Relaxed point defects in ZrLu2O5 (P-1)

Each is one defect in a periodic cell, named by the atoms that it adds and removes. Nearby atoms may have rearranged, and its site needn't be the most stable one. Unless it was free, the lattice is the bulk crystal's, which may come from another functional.

One interstitial O atom (Lu40O101Zr20, charge -2), relaxed in r2SCAN:
161
Lattice="-6.4552 3.7658 -8.9451 0.011 -11.0219 -8.8463 -12.7217 -7.3027 -0.0432" pbc="T T T"
O -6.909 -7.447 -15.829
O -9.504 -9.251 -15.719
O -15.758 -12.603 -15.51
O -12.972 -10.91 -15.41
Zr -16.871 -14.567 -14.989
Lu -17.194 -10.957 -15.046
Lu -10.797 -10.934 -14.996
Zr -10.668 -7.143 -15.046
Lu -13.743 -12.92 -14.8
Lu -13.878 -8.938 -14.822
Lu -7.47 -5.59 -14.814
Lu -7.606 -9.049 -14.687
O -11.598 -8.762 -14.138
O -5.269 -8.774 -14.101
O -5.318 -5.797 -14.076
O -11.622 -13.198 -14.019
O -11.621 -5.599 -14.039
O -8.889 -7.253 -13.881
O -15.189 -14.662 -13.841
O -16.758 -10.887 -12.883
O -10.37 -3.481 -12.88
O -10.363 -10.937 -12.824
O -13.969 -9.445 -12.672
O -13.896 -12.48 -12.592
O -7.597 -9.415 -12.593
O -7.573 -5.079 -12.628
O -7.613 -2.091 -12.574
Lu -18.039 -9.097 -12.063
Lu -11.657 -9.145 -12.056
Lu -5.316 -9.207 -11.995
Lu -5.442 -5.298 -11.877
Lu -11.82 -5.214 -11.873
Lu -11.719 -12.644 -11.846
Zr -15.019 -10.956 -11.77
Lu -14.776 -7.234 -11.756
Lu -14.735 -14.604 -11.684
Zr -8.619 -10.992 -11.725
Lu -8.424 -7.253 -11.727
Zr -8.714 -3.608 -11.722
O -16.21 -5.564 -11.252
O -16.177 -12.972 -11.227
O -9.721 -13.018 -11.186
O -12.594 -7.335 -11.173
O -9.82 -5.577 -11.208
O -12.518 -14.737 -11.109
O -16.077 -8.93 -11.063
O -6.207 -7.382 -11.14
O -6.237 0.009 -11.145
O -3.334 -9.03 -10.982
O -9.743 -8.894 -11.036
O -9.746 -1.572 -11.031
O -12.364 -10.76 -10.922
O -6.109 -10.796 -10.864
O -5.997 -3.422 -10.886
O -12.32 -3.325 -10.901
O -14.793 -11.149 -9.694
O -8.534 -11.078 -9.697
O -14.821 -3.778 -9.679
O -5.443 -12.84 -9.552
O -1.996 -11.22 -9.618
O -8.467 -3.805 -9.643
O -8.37 -14.623 -9.529
O -14.739 -6.976 -9.458
O -14.661 -14.321 -9.407
O -8.336 -6.987 -9.396
O -18.464 -5.392 -9.364
O -12.089 -5.389 -9.359
O -8.394 0.35 -9.446
O -11.927 -12.794 -9.321
O -5.707 -5.477 -9.315
Zr -12.781 -7.245 -8.96
Lu -16.249 -5.466 -9.025
Lu -9.866 -5.484 -8.99
Lu -3.483 -5.521 -8.966
Zr -12.698 -18.314 -8.891
Zr -12.698 -14.617 -8.903
Lu -9.615 -12.929 -8.933
Lu -3.393 -12.895 -8.94
Zr -12.719 -10.965 -8.93
Lu -15.68 -9.054 -8.895
Lu -9.312 -9.059 -8.87
Zr -6.389 -7.371 -8.936
Zr -6.439 -3.635 -8.917
Zr -12.785 -3.499 -8.935
Lu -15.711 -1.718 -8.908
Lu -9.401 -1.656 -8.857
Zr -6.444 0.065 -8.914
Zr -6.454 -11.163 -8.827
Lu -2.93 -9.118 -8.818
Zr -6.458 -14.475 -8.742
O -7.098 -9.21 -8.552
O -13.46 -9.106 -8.554
O -0.71 -9.165 -8.464
O -7.162 -1.775 -8.502
O -13.48 -1.667 -8.488
O -10.77 -14.992 -8.377
O -4.431 -7.586 -8.407
O -10.835 -7.534 -8.445
O -10.936 -0.151 -8.425
O -4.49 -0.238 -8.429
O -4.321 -10.815 -8.186
O -17.145 -3.374 -8.223
O -10.764 -3.368 -8.191
O -4.389 -3.408 -8.184
O -7.454 -12.793 -8.093
O -10.753 -10.685 -8.141
O -13.278 -11.17 -6.997
O -13.252 -3.784 -6.975
O -15.857 -5.569 -6.854
O -6.852 -3.821 -6.944
O -9.472 -5.595 -6.826
O -3.098 -5.604 -6.79
O -12.926 -14.554 -6.667
O -9.612 -12.928 -6.675
O -6.445 -10.941 -6.706
O -12.988 -7.189 -6.734
O -6.577 -7.229 -6.7
O -6.642 0.167 -6.715
O -2.986 -8.969 -6.612
O -9.322 -8.923 -6.635
O -9.405 -1.585 -6.638
O -3.003 -1.615 -6.63
Lu -10.78 -7.313 -6.166
Zr -10.455 -10.955 -6.1
Lu -4.384 -7.316 -6.096
Zr -10.496 -3.579 -6.124
Zr -4.119 -3.598 -6.106
Lu -4.448 0.029 -6.134
Lu -13.729 -9.276 -5.985
Lu -7.394 -1.933 -5.967
Lu -7.341 -9.216 -5.853
Lu -13.904 -5.402 -5.826
Lu -7.515 -5.444 -5.812
Lu -1.144 -5.462 -5.735
O -11.612 -5.118 -5.285
O -5.258 -2.118 -5.25
O -11.669 -12.335 -5.159
O -11.611 -9.45 -5.248
O -5.236 -5.109 -5.236
O -8.716 -10.98 -4.994
O -8.794 -3.668 -5.014
O -2.436 -3.676 -4.94
O -10.352 -7.308 -4.007
O -4.029 0.073 -3.963
O -13.845 -8.753 -3.806
O -7.522 -1.425 -3.812
O -7.491 -8.827 -3.665
O -7.536 -5.881 -3.72
O -13.903 -5.806 -3.723
Lu -11.636 -5.507 -3.181
Lu -5.239 -5.475 -3.121
Lu -11.749 -8.995 -3.044
Lu -5.406 -1.647 -2.979
Lu -8.356 -3.691 -2.855
Zr -8.691 -7.35 -2.818
Lu -1.974 -3.664 -2.785
Zr -2.316 -0.037 -2.838
O -3.33 -1.97 -2.37
O -6.201 -3.697 -2.336
O -9.682 -5.446 -2.168
O -12.246 -7.13 -2.016

Lu in place of one Zr atom (Lu41O100Zr19, charge -1), relaxed in r2SCAN:
160
Lattice="-6.4552 3.7658 -8.9451 0.011 -11.0219 -8.8463 -12.7217 -7.3027 -0.0432" pbc="T T T"
Zr -12.813 -10.902 -17.801
O -6.907 -7.467 -15.831
O -9.498 -9.23 -15.704
O -13.002 -10.835 -15.579
O -15.763 -12.574 -15.528
Zr -16.872 -14.56 -15.023
Lu -17.191 -10.909 -15.049
Lu -10.801 -10.944 -15.023
Zr -10.52 -7.208 -15.01
Lu -13.772 -12.935 -14.803
Lu -7.428 -5.582 -14.83
Lu -7.549 -9.082 -14.669
Lu -13.933 -9.025 -14.704
O -11.624 -8.721 -14.162
O -11.616 -13.106 -14.108
O -5.269 -8.768 -14.113
O -5.314 -5.806 -14.104
O -11.678 -5.739 -14.122
O -15.198 -14.663 -13.87
O -8.832 -7.292 -13.855
O -16.866 -10.893 -12.917
O -10.375 -10.917 -12.859
O -10.406 -3.539 -12.892
O -13.868 -12.569 -12.638
O -7.558 -9.496 -12.571
O -13.902 -9.305 -12.616
O -7.572 -5.092 -12.632
O -7.61 -2.108 -12.605
Lu -18.023 -9.112 -12.092
Lu -11.681 -9.126 -12.056
Lu -5.263 -9.161 -12.01
Lu -11.784 -12.638 -11.895
Lu -5.417 -5.26 -11.909
Lu -11.813 -5.249 -11.92
Lu -14.733 -14.575 -11.706
Lu -15.033 -10.961 -11.729
Zr -8.687 -10.996 -11.708
Lu -14.767 -7.258 -11.743
Lu -8.401 -7.262 -11.69
Zr -8.712 -3.621 -11.74
O -16.199 -5.559 -11.262
O -16.197 -13.009 -11.204
O -9.774 -12.98 -11.185
O -9.817 -5.601 -11.218
O -6.252 0.006 -11.16
O -12.523 -14.734 -11.111
O -6.214 -7.384 -11.122
O -12.554 -7.314 -11.146
O -9.7 -8.984 -11.017
O -3.309 -9.033 -10.982
O -16.111 -8.892 -11.035
O -9.738 -1.598 -11.048
O -12.36 -10.758 -10.915
O -5.91 -10.781 -10.854
O -12.338 -3.371 -10.919
O -5.999 -3.402 -10.872
O -14.828 -3.78 -9.7
O -8.462 -3.808 -9.661
O -8.403 -11.19 -9.636
O -2.021 -11.231 -9.601
O -14.789 -11.181 -9.541
O -14.681 -14.35 -9.4
O -8.303 -14.372 -9.37
O -14.72 -6.963 -9.441
O -8.35 -6.997 -9.404
O -18.448 -5.388 -9.392
O -8.388 0.377 -9.436
O -12.02 -12.794 -9.32
O -5.644 -12.829 -9.282
O -5.698 -5.454 -9.292
O -12.06 -5.408 -9.34
Lu -9.82 -12.857 -8.957
Lu -16.239 -5.46 -9.04
Lu -9.858 -5.481 -8.991
Lu -3.478 -5.528 -8.958
Zr -12.729 -14.639 -8.907
Lu -3.434 -12.899 -8.927
Zr -12.795 -10.96 -8.926
Zr -6.371 -10.98 -8.885
Lu -15.69 -9.049 -8.885
Zr -12.772 -7.256 -8.943
Zr -6.395 -7.3 -8.91
Zr -12.798 -3.57 -8.949
Zr -6.425 -3.61 -8.908
Lu -15.735 -1.66 -8.907
Lu -9.355 -1.693 -8.875
Zr -6.432 0.069 -8.946
Lu -9.317 -9.074 -8.845
Lu -2.925 -9.11 -8.814
O -13.527 -1.725 -8.56
O -13.473 -9.093 -8.518
O -7.109 -9.141 -8.488
O -7.154 -1.762 -8.509
O -10.87 -0.181 -8.462
O -10.779 -14.938 -8.408
O -0.716 -9.183 -8.447
O -10.821 -7.551 -8.432
O -4.45 -7.611 -8.393
O -4.487 -0.224 -8.424
O -17.145 -3.337 -8.252
O -10.719 -10.742 -8.18
O -10.766 -3.36 -8.2
O -4.409 -3.396 -8.152
O -4.336 -10.784 -8.14
O -13.254 -3.779 -6.981
O -6.82 -11.174 -6.915
O -13.199 -11.137 -6.937
O -15.86 -5.557 -6.867
O -6.888 -3.806 -6.935
O -9.441 -12.951 -6.785
O -9.475 -5.574 -6.818
O -3.103 -5.619 -6.771
O -12.935 -14.56 -6.681
O -12.968 -7.18 -6.714
O -6.59 -7.218 -6.675
O -9.386 -1.572 -6.651
O -6.632 0.15 -6.712
O -2.968 -8.993 -6.584
O -9.349 -8.935 -6.625
O -3.012 -1.616 -6.61
Zr -10.462 -10.927 -6.11
Lu -10.773 -7.292 -6.149
Lu -4.39 -7.339 -6.11
Zr -10.491 -3.557 -6.128
Zr -4.116 -3.598 -6.09
Lu -4.435 0.038 -6.146
Lu -13.734 -9.264 -5.956
Lu -7.36 -9.3 -5.915
Lu -7.398 -1.929 -5.943
Lu -1.137 -5.459 -5.754
Lu -13.908 -5.399 -5.83
Lu -7.522 -5.429 -5.784
O -11.615 -5.064 -5.267
O -11.584 -12.419 -5.242
O -11.605 -9.446 -5.219
O -5.24 -5.104 -5.227
O -5.271 -2.128 -5.203
O -8.775 -10.985 -4.965
O -8.807 -3.639 -4.966
O -2.425 -3.673 -4.939
O -10.326 -7.266 -3.989
O -3.993 0.063 -3.983
O -13.874 -8.786 -3.754
O -7.481 -8.811 -3.72
O -13.898 -5.819 -3.735
O -7.522 -5.842 -3.688
O -7.533 -1.442 -3.744
Lu -11.617 -5.488 -3.17
Lu -5.237 -5.519 -3.131
Lu -11.738 -8.986 -3.02
Lu -5.404 -1.638 -3.006
Zr -8.643 -7.357 -2.829
Lu -8.367 -3.612 -2.806
Lu -1.985 -3.648 -2.78
Zr -2.305 -0.012 -2.828
O -3.411 -1.996 -2.305
O -6.168 -3.726 -2.241
O -9.659 -5.334 -2.138
O -12.264 -7.109 -2.017
Zr 0 -0.005 -0.006
